Relaxed structures from a DFT study of interstitial H in Al2O3 (C2/m)

They can include metastable forms and reference structures, such as a clean host or a free molecule. Learned potentials proposed many of the starting structures, and made any amorphous part.

A periodic cell (Al76HO114, charge +1), relaxed in HSE06:
191
Lattice="1.3653 11.6324 -5.4461 -10.4372 5.8162 -5.4461 3.1706 7.2702 10.8922" pbc="T T T"
Al -8.406 14.549 -9.283
Al -8.404 17.453 -9.282
O -7.989 11.601 -7.606
O -8 14.533 -7.579
O -8.005 17.447 -7.576
Al -5.197 13.1 -7.061
Al -5.199 16.002 -7.053
O -4.233 11.661 -6.761
O -4.263 14.548 -6.77
Al -8.346 10.18 -6.424
Al -8.316 13.084 -6.445
Al -2.421 14.547 -6.439
Al -8.321 15.993 -6.442
O -6.488 10.18 -5.796
O -0.578 11.637 -5.814
O -6.49 13.075 -5.818
O -6.492 15.992 -5.81
O -6.495 18.906 -5.81
O -8.48 8.732 -5.094
O -2.578 10.182 -5.082
O -8.481 11.628 -5.091
O -2.572 13.087 -5.081
O -8.478 14.534 -5.084
O -2.581 15.994 -5.076
Al -6.65 5.824 -4.45
Al -0.743 13.089 -4.452
Al -6.649 14.544 -4.451
Al -6.65 17.449 -4.451
Al -6.652 8.726 -4.435
Al -0.741 10.181 -4.447
Al -6.653 11.638 -4.435
Al -6.651 20.355 -4.449
O -4.805 8.735 -4.13
O 1.098 10.184 -4.126
O -4.805 11.622 -4.131
O 1.097 13.089 -4.132
O -4.807 14.538 -4.121
O -4.809 17.446 -4.113
Al -3.875 7.273 -3.835
Al -3.855 10.178 -3.817
Al -3.871 13.082 -3.843
Al -3.872 15.993 -3.828
O -6.967 4.371 -3.314
O -6.964 7.276 -3.316
O -1.067 8.728 -3.316
O -6.972 10.181 -3.311
O -1.059 11.633 -3.319
O -6.963 13.089 -3.316
O -1.059 14.541 -3.321
O -6.967 15.994 -3.318
O -6.966 18.901 -3.317
O -6.963 21.809 -3.314
O -3.477 4.366 -2.129
O -3.477 7.271 -2.128
O -3.466 10.177 -2.118
O -3.477 13.08 -2.135
O -3.476 15.996 -2.112
O -3.475 18.897 -2.11
Al -0.673 5.815 -1.61
Al -6.565 7.275 -1.606
Al -0.658 8.718 -1.611
Al -6.565 10.18 -1.604
Al -0.659 11.624 -1.612
Al -6.568 13.087 -1.606
Al -0.649 14.53 -1.625
Al -6.576 15.995 -1.613
Al -0.668 17.444 -1.603
Al -6.574 18.902 -1.613
Al -6.555 21.813 -1.61
O 0.269 4.362 -1.33
O -5.631 5.822 -1.318
O 0.283 7.259 -1.334
O -5.628 8.728 -1.32
O 0.277 10.171 -1.324
O -5.628 11.635 -1.322
O 0.275 13.078 -1.322
O -5.632 14.545 -1.315
O 0.262 15.991 -1.304
O -5.637 17.447 -1.312
O -5.628 20.351 -1.314
Al -3.792 5.818 -0.992
Al -3.787 8.72 -0.989
Al -3.788 11.627 -0.994
Al 2.115 13.082 -0.995
Al -3.798 14.522 -1.011
Al -3.806 17.447 -0.984
Al -3.796 20.373 -1.009
O -1.956 2.91 -0.367
O -1.959 5.816 -0.362
O -1.953 8.719 -0.367
O -7.86 10.178 -0.363
O -1.955 11.632 -0.365
O -7.866 13.082 -0.368
O -1.956 14.535 -0.383
O -1.954 17.446 -0.312
O -3.946 7.269 0.371
O -3.943 10.178 0.366
O 1.957 11.632 0.364
O -3.942 13.091 0.363
O 1.949 14.547 0.369
O -3.939 16.012 0.404
O -3.939 18.882 0.405
O -3.941 21.806 0.364
Al -2.09 15.912 0.92
Al -2.094 18.982 0.923
Al -2.116 4.364 0.994
Al -2.115 7.266 0.994
Al -2.111 10.17 0.99
Al -8.015 11.628 0.995
Al -2.113 13.059 0.995
O -0.273 4.363 1.318
O -0.274 7.27 1.318
O -6.174 8.719 1.33
O -0.273 10.178 1.319
O -6.174 11.627 1.32
O -0.275 13.088 1.319
O -6.194 14.517 1.313
O -0.297 16.009 1.349
O -6.199 17.447 1.306
O -6.19 20.378 1.316
O -0.301 18.886 1.351
Al 0.662 2.91 1.608
Al 0.659 5.817 1.609
Al -5.237 7.266 1.62
Al 0.663 8.724 1.606
Al -5.238 10.174 1.606
Al 0.664 11.632 1.608
Al -5.238 13.077 1.606
Al 0.659 14.542 1.613
Al -5.299 15.976 1.589
Al 0.678 17.449 1.615
Al -5.297 18.918 1.592
O -2.431 5.814 2.139
O -2.429 8.72 2.124
O -2.43 11.624 2.13
O -2.415 14.538 2.118
O -2.417 20.358 2.12
O -2.481 17.447 2.249
H -3.437 17.433 2.4
O 1.055 2.908 3.316
O 1.051 5.813 3.317
O 1.05 8.719 3.316
O -4.838 10.183 3.314
O 1.059 11.631 3.315
O -4.83 13.097 3.31
O 1.068 14.539 3.315
O -4.815 16.029 3.282
O 1.06 17.45 3.322
O 1.068 20.362 3.314
Al -2.018 8.726 3.82
Al -2.028 11.629 3.835
Al -2.025 14.531 3.829
Al -1.927 17.451 4.017
O -1.106 7.266 4.142
O -1.095 10.177 4.125
O -6.984 11.635 4.123
O -1.093 13.083 4.12
O -6.979 14.552 4.109
O -1.063 15.971 4.131
Al 0.744 7.266 4.449
Al 0.743 10.176 4.446
Al -5.148 11.642 4.447
Al 0.747 13.083 4.448
Al -5.143 14.548 4.444
Al 0.748 4.358 4.452
Al 0.78 15.986 4.456
Al 0.783 18.917 4.456
O -3.322 8.726 5.065
O 2.567 10.171 5.078
O -3.322 11.635 5.08
O 2.573 13.087 5.08
O -3.319 14.555 5.071
O 2.586 15.999 5.08
O 0.586 5.813 5.813
O 0.575 8.713 5.814
O 0.582 11.631 5.811
O -5.305 13.094 5.807
O 0.592 14.542 5.813
Al 2.4 8.713 6.438
Al -3.482 10.204 6.444
Al 2.398 11.63 6.436
Al 2.408 14.544 6.443
O -1.646 10.178 6.766
O -1.642 13.091 6.764
Al -0.714 8.723 7.061
Al -0.71 11.635 7.058
O 2.101 7.263 7.577
O 2.105 10.173 7.57
O 2.106 13.087 7.574
Al 2.523 7.275 9.278
Al 2.499 10.178 9.277

A periodic cell (Al76HO114, charge -1), relaxed in HSE06:
191
Lattice="1.3653 11.6324 -5.4461 -10.4372 5.8162 -5.4461 3.1706 7.2702 10.8922" pbc="T T T"
Al -8.41 14.541 -9.283
Al -8.399 17.448 -9.285
O -8.014 11.636 -7.583
O -8.021 14.541 -7.576
O -8.018 17.453 -7.574
Al -5.19 13.115 -7.06
Al -5.191 16.061 -7.057
O -4.261 11.65 -6.78
O -4.268 14.578 -6.77
Al -8.318 10.18 -6.443
Al -8.326 13.084 -6.442
Al -2.427 14.555 -6.438
Al -8.326 15.998 -6.437
O -6.492 10.181 -5.853
O -0.593 11.633 -5.82
O -6.487 13.094 -5.822
O -6.495 15.992 -5.814
O -6.527 18.851 -5.743
O -8.486 8.724 -5.071
O -2.576 10.181 -5.081
O -8.479 11.643 -5.095
O -2.573 13.098 -5.081
O -8.484 14.538 -5.081
O -2.583 15.996 -5.076
Al -6.626 5.801 -4.473
Al -0.747 10.18 -4.452
Al -6.623 11.649 -4.476
Al -0.744 13.087 -4.457
Al -6.646 14.546 -4.455
Al -6.644 8.725 -4.45
Al -6.655 17.456 -4.45
Al -6.67 20.352 -4.441
O -4.779 11.643 -4.151
O 1.091 13.072 -4.152
O -4.79 8.724 -4.132
O 1.096 10.18 -4.127
O -4.803 14.54 -4.126
O -4.809 17.444 -4.112
Al -3.873 7.264 -3.825
Al -3.87 10.182 -3.825
Al -3.863 13.091 -3.832
Al -3.875 15.995 -3.833
O -6.896 7.216 -3.393
O -6.897 10.234 -3.394
O -6.954 4.358 -3.322
O -1.049 8.724 -3.319
O -1.058 11.635 -3.325
O -6.952 13.091 -3.327
O -1.041 14.542 -3.317
O -6.96 15.991 -3.317
O -6.982 18.898 -3.289
O -6.983 21.807 -3.29
O -3.485 4.373 -2.122
O -3.396 7.256 -2.139
O -3.395 10.19 -2.138
O -3.485 13.071 -2.123
O -3.481 15.983 -2.126
O -3.482 18.898 -2.136
H -7.563 8.724 -1.919
Al -0.671 5.811 -1.607
Al -6.627 7.432 -1.636
Al -0.653 8.719 -1.614
Al -6.627 10.015 -1.637
Al -0.69 11.619 -1.609
Al -6.557 13.019 -1.616
Al -0.639 14.538 -1.606
Al -6.558 15.965 -1.612
Al -0.672 17.459 -1.603
Al -6.56 18.89 -1.6
Al -6.562 21.803 -1.6
O 0.275 4.36 -1.33
O -5.654 5.903 -1.331
O 0.271 7.263 -1.324
O -5.447 8.724 -1.267
O 0.267 10.176 -1.324
O -5.656 11.544 -1.333
O 0.239 13.057 -1.288
O -5.634 14.501 -1.323
O 0.243 16.016 -1.279
O -5.631 17.429 -1.316
O -5.628 20.348 -1.31
Al -3.815 5.844 -0.996
Al -3.708 8.722 -1.001
Al -3.819 11.603 -0.994
Al 2.089 13.078 -0.973
Al -3.793 14.524 -0.994
Al -3.793 17.443 -1
Al -3.788 20.354 -1.003
O -1.955 2.911 -0.372
O -1.954 5.807 -0.358
O -1.93 8.721 -0.353
O -1.963 11.633 -0.351
O -7.86 13.087 -0.37
O -1.958 14.538 -0.372
O -1.97 17.456 -0.366
O -7.893 10.226 -0.297
O -3.911 7.253 0.388
O -3.916 10.19 0.39
O 1.933 11.611 0.374
O -3.954 13.082 0.365
O 1.935 14.538 0.39
O -3.95 15.99 0.364
O -3.95 18.904 0.364
O -3.944 21.81 0.364
Al -2.113 4.37 0.989
Al -2.106 7.261 1.007
Al -2.114 10.187 1.009
Al -8.021 11.618 0.996
Al -2.118 13.083 0.986
Al -2.119 15.992 0.986
Al -2.122 18.905 0.993
O -0.274 4.376 1.298
O -0.266 7.267 1.327
O -6.187 8.721 1.33
O -0.277 10.176 1.332
O -6.178 11.632 1.332
O -0.281 13.089 1.34
O -6.176 14.539 1.319
O -0.285 15.996 1.338
O -6.173 17.447 1.316
O -0.283 18.907 1.324
O -6.175 20.358 1.319
Al 0.631 2.908 1.604
Al 0.676 5.814 1.608
Al -5.239 7.27 1.592
Al 0.664 8.724 1.612
Al -5.243 10.174 1.594
Al 0.652 11.633 1.618
Al -5.245 13.083 1.609
Al 0.65 14.543 1.628
Al -5.242 15.991 1.609
Al 0.649 17.452 1.616
Al -5.243 18.903 1.607
O -2.421 5.811 2.139
O -2.417 8.724 2.137
O -2.421 11.64 2.14
O -2.431 14.541 2.12
O -2.431 17.45 2.121
O -2.429 20.361 2.127
O 0.838 2.905 3.331
O 1.053 5.808 3.32
O 1.056 8.723 3.32
O -4.847 10.174 3.31
O 1.056 11.632 3.324
O -4.845 13.082 3.312
O 1.057 14.544 3.33
O -4.854 15.994 3.314
O 1.055 17.455 3.32
O 1.055 20.366 3.318
Al -2.024 8.731 3.841
Al -2.018 11.64 3.84
Al -2.021 14.549 3.823
Al -2.02 17.46 3.824
O -1.095 7.276 4.13
O -1.089 10.183 4.132
O -6.995 11.627 4.128
O -1.086 13.095 4.123
O -6.992 14.537 4.118
O -1.087 16.003 4.116
Al -5.155 11.631 4.445
Al 0.727 4.364 4.474
Al 0.749 7.265 4.455
Al 0.752 10.176 4.454
Al 0.75 13.089 4.459
Al -5.147 14.537 4.451
Al 0.748 16 4.46
Al 0.747 18.909 4.453
O -3.322 14.541 5.04
O -3.324 8.725 5.078
O 2.583 10.172 5.078
O -3.318 11.627 5.073
O 2.581 13.082 5.086
O 2.58 15.995 5.085
O 0.567 5.835 5.821
O 0.59 8.725 5.814
O 0.6 11.624 5.815
O -5.309 13.075 5.799
O 0.596 14.539 5.818
Al 2.424 8.714 6.433
Al -3.48 10.18 6.444
Al 2.426 11.627 6.44
Al 2.42 14.538 6.445
O -1.61 13.071 6.745
O -1.635 10.175 6.766
Al -0.703 8.722 7.057
Al -0.692 11.625 7.061
O 2.109 7.268 7.574
O 2.111 10.173 7.572
O 2.119 13.078 7.574
Al 2.511 7.266 9.279
Al 2.513 10.175 9.278

A periodic cell (Al76HO114, charge +1), relaxed in DD-r2SCAN (33.2% exact exchange):
191
Lattice="1.3586 11.5454 -5.41 -10.3475 5.7727 -5.41 3.1359 7.2159 10.82" pbc="T T T"
Al -8.328 14.442 -9.221
Al -8.325 17.323 -9.221
O -7.913 11.515 -7.557
O -7.925 14.424 -7.529
O -7.93 17.316 -7.526
Al -5.152 13.003 -7.014
Al -5.154 15.883 -7.006
O -4.192 11.575 -6.718
O -4.221 14.44 -6.726
Al -8.271 10.105 -6.381
Al -8.242 12.987 -6.403
Al -2.395 14.439 -6.396
Al -8.247 15.873 -6.399
O -6.429 10.104 -5.758
O -0.567 11.55 -5.773
O -6.431 12.977 -5.777
O -6.433 15.873 -5.769
O -6.436 18.765 -5.769
O -8.408 8.667 -5.062
O -2.555 10.106 -5.05
O -8.409 11.542 -5.06
O -8.406 14.425 -5.052
O -2.548 12.99 -5.049
O -2.557 15.875 -5.044
Al -6.594 5.78 -4.421
Al -6.595 8.66 -4.407
Al -0.733 10.105 -4.418
Al -6.596 11.552 -4.406
Al -0.734 12.992 -4.422
Al -6.593 14.436 -4.422
Al -6.594 17.319 -4.422
Al -6.595 20.203 -4.42
O -4.764 8.67 -4.101
O 1.09 10.109 -4.097
O -4.764 11.536 -4.102
O 1.09 12.991 -4.102
O -4.766 14.43 -4.091
O -4.768 17.316 -4.084
Al -3.838 7.219 -3.809
Al -3.818 10.102 -3.791
Al -3.834 12.985 -3.817
Al -3.835 15.873 -3.802
O -6.912 4.339 -3.292
O -6.909 7.222 -3.294
O -1.061 8.663 -3.294
O -6.916 10.106 -3.29
O -1.053 11.547 -3.296
O -6.908 12.991 -3.293
O -1.053 14.433 -3.298
O -6.912 15.874 -3.295
O -6.912 18.76 -3.295
O -6.909 21.646 -3.291
O -3.442 4.334 -2.115
O -3.443 7.217 -2.115
O -3.432 10.101 -2.104
O -3.442 12.982 -2.12
O -3.442 15.877 -2.098
O -3.441 18.756 -2.096
Al -0.67 5.772 -1.6
Al -6.513 7.221 -1.596
Al -0.655 8.653 -1.6
Al -6.513 10.105 -1.594
Al -0.656 11.537 -1.601
Al -6.516 12.99 -1.596
Al -0.647 14.422 -1.613
Al -6.525 15.876 -1.602
Al -0.665 17.314 -1.592
Al -6.523 18.761 -1.602
Al -6.504 21.65 -1.599
O 0.268 4.329 -1.324
O -5.583 5.779 -1.311
O 0.282 7.205 -1.327
O -5.58 8.663 -1.314
O 0.277 10.095 -1.317
O -5.581 11.548 -1.315
O 0.274 12.981 -1.315
O -5.584 14.437 -1.308
O 0.261 15.872 -1.297
O -5.589 17.317 -1.305
O -5.581 20.199 -1.307
Al -3.76 5.775 -0.985
Al -3.755 8.655 -0.982
Al -3.756 11.54 -0.986
Al 2.099 12.985 -0.987
Al -3.765 14.414 -1.003
Al -3.773 17.316 -0.977
Al -3.763 20.22 -1
O -1.939 2.889 -0.362
O -1.942 5.773 -0.357
O -1.936 8.654 -0.362
O -7.795 10.102 -0.359
O -1.938 11.546 -0.361
O -7.801 12.984 -0.363
O -1.939 14.427 -0.377
O -1.938 17.316 -0.308
O -3.916 7.215 0.367
O -3.913 10.102 0.362
O 1.939 11.545 0.36
O -3.912 12.994 0.359
O 1.931 14.438 0.364
O -3.909 15.892 0.4
O -3.909 18.741 0.401
O -3.911 21.643 0.36
Al -2.076 15.795 0.917
Al -2.078 18.839 0.919
Al -2.1 4.331 0.987
Al -2.1 7.212 0.987
Al -2.096 10.095 0.983
Al -7.952 11.541 0.988
Al -2.098 12.963 0.988
O -0.273 4.331 1.311
O -0.274 7.216 1.311
O -6.126 8.654 1.323
O -0.273 10.102 1.313
O -6.127 11.54 1.313
O -0.275 12.991 1.313
O -6.147 14.407 1.306
O -0.297 15.89 1.343
O -6.15 17.317 1.3
O -0.3 18.745 1.344
O -6.143 20.227 1.309
Al 0.659 2.889 1.597
Al 0.655 5.774 1.598
Al -5.193 7.212 1.609
Al 0.659 8.659 1.595
Al -5.194 10.098 1.596
Al 0.66 11.546 1.597
Al -5.194 12.978 1.595
Al 0.656 14.434 1.603
Al -5.257 15.855 1.578
Al 0.674 17.318 1.605
Al -5.255 18.778 1.581
O -2.418 5.771 2.125
O -2.416 8.655 2.111
O -2.417 11.538 2.116
O -2.402 14.431 2.106
O -2.404 20.206 2.107
O -2.465 17.317 2.232
H -3.412 17.307 2.385
O 1.048 2.886 3.294
O 1.044 5.77 3.294
O 1.043 8.654 3.294
O -4.797 10.107 3.292
O 1.052 11.544 3.293
O -4.789 12.999 3.288
O 1.061 14.43 3.293
O -4.775 15.909 3.259
O 1.053 17.32 3.3
O 1.061 20.211 3.292
Al -2.009 8.661 3.796
Al -2.018 11.542 3.81
Al -2.015 14.422 3.804
Al -1.916 17.321 3.986
O -1.1 7.212 4.112
O -1.089 10.101 4.096
O -6.93 11.548 4.094
O -1.086 12.985 4.091
O -6.925 14.443 4.08
O -1.057 15.851 4.102
Al 0.738 4.326 4.423
Al 0.734 7.212 4.419
Al 0.734 10.1 4.417
Al -5.109 11.555 4.418
Al 0.738 12.985 4.419
Al -5.104 14.439 4.415
Al 0.77 15.867 4.427
Al 0.773 18.776 4.427
O -3.299 8.661 5.035
O 2.543 10.095 5.046
O -3.299 11.548 5.049
O 2.549 12.989 5.049
O -3.296 14.447 5.04
O 2.561 15.879 5.048
O 0.575 5.769 5.772
O 0.564 8.648 5.773
O 0.571 11.544 5.77
O -5.268 12.997 5.766
O 0.58 14.433 5.772
Al 2.373 8.648 6.395
Al -3.461 10.127 6.401
Al 2.371 11.544 6.393
Al 2.381 14.436 6.4
O -1.639 10.102 6.723
O -1.636 12.994 6.721
Al -0.71 8.658 7.014
Al -0.707 11.548 7.011
O 2.072 7.208 7.528
O 2.076 10.097 7.521
O 2.078 12.989 7.524
Al 2.491 7.22 9.217
Al 2.468 10.103 9.216

A periodic cell (Al76HO114, charge -1), relaxed in DD-r2SCAN (33.2% exact exchange):
191
Lattice="1.3586 11.5454 -5.41 -10.3475 5.7727 -5.41 3.1359 7.2159 10.82" pbc="T T T"
Al -8.33 14.433 -9.222
Al -8.32 17.318 -9.223
O -7.938 11.55 -7.534
O -7.945 14.433 -7.526
O -7.943 17.323 -7.524
Al -5.145 13.018 -7.014
Al -5.147 15.942 -7.01
O -4.22 11.564 -6.737
O -4.226 14.47 -6.727
Al -8.244 10.105 -6.399
Al -8.251 12.987 -6.399
Al -2.401 14.447 -6.395
Al -8.252 15.879 -6.394
O -6.433 10.105 -5.811
O -0.582 11.546 -5.779
O -6.429 12.997 -5.781
O -6.436 15.873 -5.773
O -6.468 18.711 -5.704
O -8.407 11.556 -5.064
O -8.413 8.659 -5.039
O -2.552 10.105 -5.049
O -2.549 13.001 -5.05
O -8.411 14.43 -5.05
O -2.559 15.878 -5.045
Al -6.57 5.759 -4.443
Al -6.587 8.66 -4.421
Al -0.738 10.104 -4.423
Al -6.567 11.562 -4.446
Al -0.736 12.99 -4.427
Al -6.589 14.437 -4.426
Al -6.598 17.326 -4.421
Al -6.613 20.201 -4.412
O -4.748 8.659 -4.103
O 1.089 10.104 -4.098
O -4.737 11.557 -4.121
O 1.084 12.974 -4.123
O -4.762 14.432 -4.096
O -4.768 17.314 -4.083
Al -3.835 7.21 -3.799
Al -3.832 10.106 -3.799
Al -3.825 12.994 -3.807
Al -3.838 15.876 -3.808
O -6.841 7.162 -3.369
O -6.842 10.158 -3.37
O -6.899 4.326 -3.3
O -1.042 8.659 -3.296
O -1.051 11.548 -3.302
O -6.898 12.994 -3.304
O -1.034 14.433 -3.294
O -6.905 15.872 -3.294
O -6.927 18.757 -3.268
O -6.928 21.644 -3.268
O -3.45 4.341 -2.108
O -3.363 7.203 -2.124
O -3.362 10.114 -2.123
O -3.45 12.974 -2.109
O -3.446 15.864 -2.112
O -3.447 18.757 -2.123
H -7.496 8.659 -1.902
Al -0.667 5.768 -1.596
Al -6.574 7.376 -1.624
Al -0.649 8.654 -1.603
Al -6.574 9.941 -1.626
Al -0.687 11.532 -1.599
Al -6.506 12.922 -1.605
Al -0.636 14.43 -1.595
Al -6.507 15.845 -1.602
Al -0.669 17.329 -1.592
Al -6.508 18.749 -1.589
Al -6.51 21.64 -1.59
O 0.275 4.328 -1.322
O -5.605 5.859 -1.323
O 0.271 7.209 -1.317
O -5.401 8.659 -1.261
O 0.267 10.1 -1.317
O -5.607 11.459 -1.325
O 0.238 12.959 -1.28
O -5.587 14.393 -1.316
O 0.241 15.898 -1.271
O -5.583 17.299 -1.309
O -5.58 20.196 -1.304
Al -3.781 5.8 -0.988
Al -3.676 8.658 -0.993
Al -3.786 11.517 -0.987
Al 2.073 12.981 -0.966
Al -3.76 14.416 -0.987
Al -3.76 17.313 -0.993
Al -3.755 20.203 -0.996
O -1.938 2.89 -0.368
O -1.936 5.765 -0.354
O -7.795 12.989 -0.365
O -1.941 14.43 -0.366
O -1.953 17.326 -0.361
O -1.911 8.656 -0.348
O -7.827 10.149 -0.294
O -1.946 11.546 -0.346
O -3.881 7.2 0.383
O -3.885 10.113 0.385
O 1.916 11.525 0.37
O -3.923 12.984 0.361
O 1.918 14.43 0.386
O -3.919 15.871 0.36
O -3.919 18.763 0.359
O -3.914 21.647 0.359
Al -2.098 4.338 0.983
Al -2.09 7.208 1
Al -2.098 10.111 1.002
Al -7.958 11.532 0.989
Al -2.102 12.985 0.98
Al -2.104 15.873 0.98
Al -2.107 18.764 0.986
O -0.273 4.344 1.291
O -0.265 7.213 1.321
O -6.139 8.656 1.322
O -0.276 10.101 1.326
O -6.13 11.546 1.325
O -0.281 12.991 1.334
O -6.128 14.431 1.312
O -0.285 15.877 1.332
O -6.124 17.316 1.31
O -0.283 18.766 1.317
O -6.126 20.206 1.312
Al 0.627 2.886 1.593
Al 0.673 5.771 1.598
Al -5.195 7.217 1.582
Al 0.66 8.659 1.602
Al -5.199 10.098 1.583
Al 0.649 11.547 1.608
Al -5.2 12.985 1.598
Al 0.646 14.434 1.618
Al -5.197 15.872 1.599
Al 0.646 17.321 1.606
Al -5.199 18.762 1.597
O -2.408 5.769 2.125
O -2.403 8.659 2.124
O -2.407 11.553 2.127
O -2.418 14.433 2.107
O -2.417 17.32 2.108
O -2.415 20.209 2.114
O 0.827 2.884 3.308
O 1.045 5.765 3.298
O 1.05 8.658 3.297
O -4.805 10.098 3.287
O 1.049 11.546 3.302
O -4.803 12.985 3.29
O 1.05 14.436 3.308
O -4.812 15.874 3.292
O 1.048 17.325 3.298
O 1.048 20.215 3.296
Al -2.014 8.666 3.815
Al -2.007 11.553 3.814
Al -2.011 14.441 3.798
Al -2.01 17.33 3.799
O -1.089 7.223 4.101
O -1.083 10.107 4.103
O -6.941 11.541 4.099
O -1.08 12.997 4.094
O -6.937 14.429 4.089
O -1.081 15.884 4.087
Al 0.718 4.331 4.445
Al 0.74 7.211 4.426
Al 0.744 10.101 4.425
Al -5.115 11.544 4.416
Al 0.742 12.992 4.43
Al -5.107 14.429 4.422
Al 0.739 15.881 4.431
Al 0.738 18.768 4.424
O -3.3 8.66 5.046
O 2.559 10.096 5.046
O -3.294 11.54 5.042
O -3.297 14.433 5.009
O 2.557 12.985 5.054
O 2.556 15.876 5.054
O 0.557 5.792 5.781
O 0.579 8.66 5.774
O 0.589 11.538 5.775
O -5.271 12.978 5.758
O 0.585 14.431 5.777
Al 2.398 8.65 6.39
Al -3.458 10.104 6.401
Al 2.4 11.541 6.397
Al 2.394 14.43 6.402
O -1.628 10.1 6.723
O -1.604 12.974 6.702
Al -0.7 8.657 7.01
Al -0.689 11.538 7.014
O 2.081 7.214 7.525
O 2.083 10.098 7.522
O 2.091 12.981 7.524
Al 2.48 7.212 9.217
Al 2.482 10.1 9.217

A periodic cell (Al76HO114, charge +1), relaxed in r2SCAN:
191
Lattice="1.3651 11.64 -5.4524 -10.4439 5.82 -5.4524 3.1743 7.275 10.9047" pbc="T T T"
Al -8.412 14.559 -9.294
Al -8.409 17.465 -9.293
O -7.991 11.609 -7.616
O -8.003 14.542 -7.589
O -8.008 17.458 -7.586
Al -5.203 13.109 -7.069
Al -5.205 16.013 -7.06
O -4.235 11.669 -6.771
O -4.265 14.558 -6.778
Al -8.322 13.094 -6.454
Al -8.326 16.004 -6.451
Al -8.351 10.187 -6.432
Al -2.423 14.557 -6.448
O -6.492 10.187 -5.802
O -0.579 11.644 -5.819
O -6.494 13.084 -5.823
O -6.496 16.003 -5.815
O -6.499 18.919 -5.815
O -8.486 8.738 -5.101
O -2.581 10.189 -5.089
O -8.488 11.636 -5.099
O -2.575 13.096 -5.088
O -8.484 14.543 -5.091
O -2.584 16.005 -5.083
Al -6.656 5.828 -4.454
Al -0.744 10.188 -4.45
Al -0.745 13.098 -4.455
Al -6.655 14.554 -4.455
Al -6.656 17.461 -4.454
Al -6.657 20.369 -4.453
Al -6.658 8.731 -4.439
Al -6.659 11.646 -4.439
O -4.81 8.741 -4.133
O 1.096 10.191 -4.129
O -4.81 11.63 -4.134
O 1.096 13.098 -4.135
O -4.812 14.548 -4.124
O -4.814 17.458 -4.117
Al -3.877 7.278 -3.839
Al -3.857 10.185 -3.822
Al -3.873 13.091 -3.848
Al -3.874 16.004 -3.833
O -6.975 4.374 -3.317
O -6.973 7.281 -3.319
O -1.072 8.734 -3.319
O -6.98 10.188 -3.314
O -1.064 11.641 -3.321
O -6.972 13.098 -3.318
O -1.065 14.551 -3.324
O -6.976 16.004 -3.32
O -6.975 18.914 -3.32
O -6.972 21.824 -3.316
O -3.476 4.369 -2.133
O -3.476 7.276 -2.132
O -3.465 10.184 -2.122
O -3.475 13.089 -2.138
O -3.475 16.007 -2.116
O -3.474 18.91 -2.114
Al -0.676 5.819 -1.612
Al -6.57 7.28 -1.607
Al -0.661 8.724 -1.612
Al -6.571 10.187 -1.606
Al -0.662 11.632 -1.613
Al -6.573 13.096 -1.608
Al -0.652 14.54 -1.626
Al -6.582 16.006 -1.614
Al -0.67 17.456 -1.604
Al -6.58 18.915 -1.614
Al -6.561 21.828 -1.611
O 0.269 4.365 -1.333
O -5.633 5.826 -1.321
O 0.284 7.265 -1.336
O -5.63 8.734 -1.323
O 0.278 10.178 -1.327
O -5.631 11.643 -1.324
O 0.276 13.087 -1.325
O -5.635 14.555 -1.318
O 0.263 16.002 -1.307
O -5.639 17.459 -1.315
O -5.631 20.365 -1.317
Al -3.794 5.823 -0.995
Al -3.789 8.726 -0.992
Al -3.79 11.635 -0.996
Al 2.117 13.091 -0.997
Al -3.799 14.532 -1.013
Al -3.808 17.458 -0.987
Al -3.798 20.386 -1.011
O -1.957 2.912 -0.366
O -1.96 5.82 -0.36
O -1.954 8.725 -0.365
O -7.865 10.185 -0.362
O -1.956 11.64 -0.364
O -7.871 13.091 -0.366
O -1.957 14.545 -0.381
O -1.955 17.458 -0.312
O -3.949 7.274 0.37
O -3.946 10.184 0.365
O 1.957 11.639 0.363
O -3.945 13.1 0.362
O 1.949 14.557 0.367
O -3.942 16.022 0.402
O -3.942 18.895 0.403
O -3.944 21.821 0.363
Al -2.092 15.924 0.924
Al -2.096 18.994 0.927
Al -2.118 4.367 0.996
Al -2.117 7.271 0.996
Al -2.114 10.178 0.993
Al -8.02 11.636 0.998
Al -2.115 13.069 0.998
O -0.275 4.366 1.32
O -0.275 7.275 1.321
O -6.178 8.725 1.333
O -0.274 10.185 1.322
O -6.179 11.635 1.323
O -0.277 13.097 1.322
O -6.199 14.526 1.316
O -6.203 17.459 1.309
O -6.195 20.392 1.319
O -0.299 16.02 1.353
O -0.302 18.899 1.354
Al 0.664 2.912 1.609
Al 0.661 5.821 1.61
Al -5.239 7.271 1.621
Al 0.665 8.73 1.607
Al -5.24 10.181 1.608
Al 0.665 11.64 1.609
Al -5.24 13.085 1.607
Al 0.661 14.552 1.615
Al -5.301 15.986 1.59
Al 0.68 17.46 1.617
Al -5.299 18.931 1.593
O -2.436 5.818 2.142
O -2.434 8.726 2.128
O -2.435 11.633 2.134
O -2.421 14.549 2.123
O -2.423 20.371 2.124
O -2.483 17.459 2.249
H -3.443 17.446 2.403
O 1.06 2.91 3.319
O 1.056 5.817 3.319
O 1.055 8.725 3.319
O -4.837 10.19 3.317
O 1.064 11.639 3.318
O -4.828 13.105 3.313
O 1.072 14.549 3.318
O -4.815 16.04 3.285
O 1.065 17.462 3.325
O 1.073 20.376 3.317
Al -2.021 8.732 3.825
Al -2.03 11.637 3.84
Al -2.027 14.541 3.834
Al -1.929 17.463 4.019
O -1.105 7.271 4.145
O -1.094 10.184 4.129
O -6.986 11.643 4.127
O -1.092 13.092 4.124
O -6.981 14.561 4.113
O -1.062 15.982 4.134
Al 0.744 10.183 4.45
Al -5.144 14.557 4.448
Al 0.749 4.362 4.456
Al 0.745 7.271 4.452
Al -5.15 11.649 4.451
Al 0.749 13.092 4.452
Al 0.781 15.997 4.46
Al 0.785 18.929 4.46
O -3.323 8.732 5.073
O 2.57 10.178 5.085
O -3.323 11.643 5.088
O 2.576 13.096 5.088
O -3.32 14.565 5.079
O 2.588 16.009 5.088
O 0.587 5.817 5.818
O 0.576 8.719 5.819
O 0.582 11.639 5.816
O -5.308 13.103 5.812
O 0.592 14.552 5.818
Al 2.401 8.719 6.447
Al 2.399 11.638 6.445
Al -3.484 10.211 6.453
Al 2.409 14.554 6.452
O -1.647 10.185 6.775
O -1.643 13.1 6.773
Al -0.711 8.729 7.069
Al -0.708 11.642 7.066
O 2.099 7.268 7.588
O 2.103 10.18 7.581
O 2.104 13.096 7.584
Al 2.524 7.28 9.29
Al 2.5 10.185 9.289
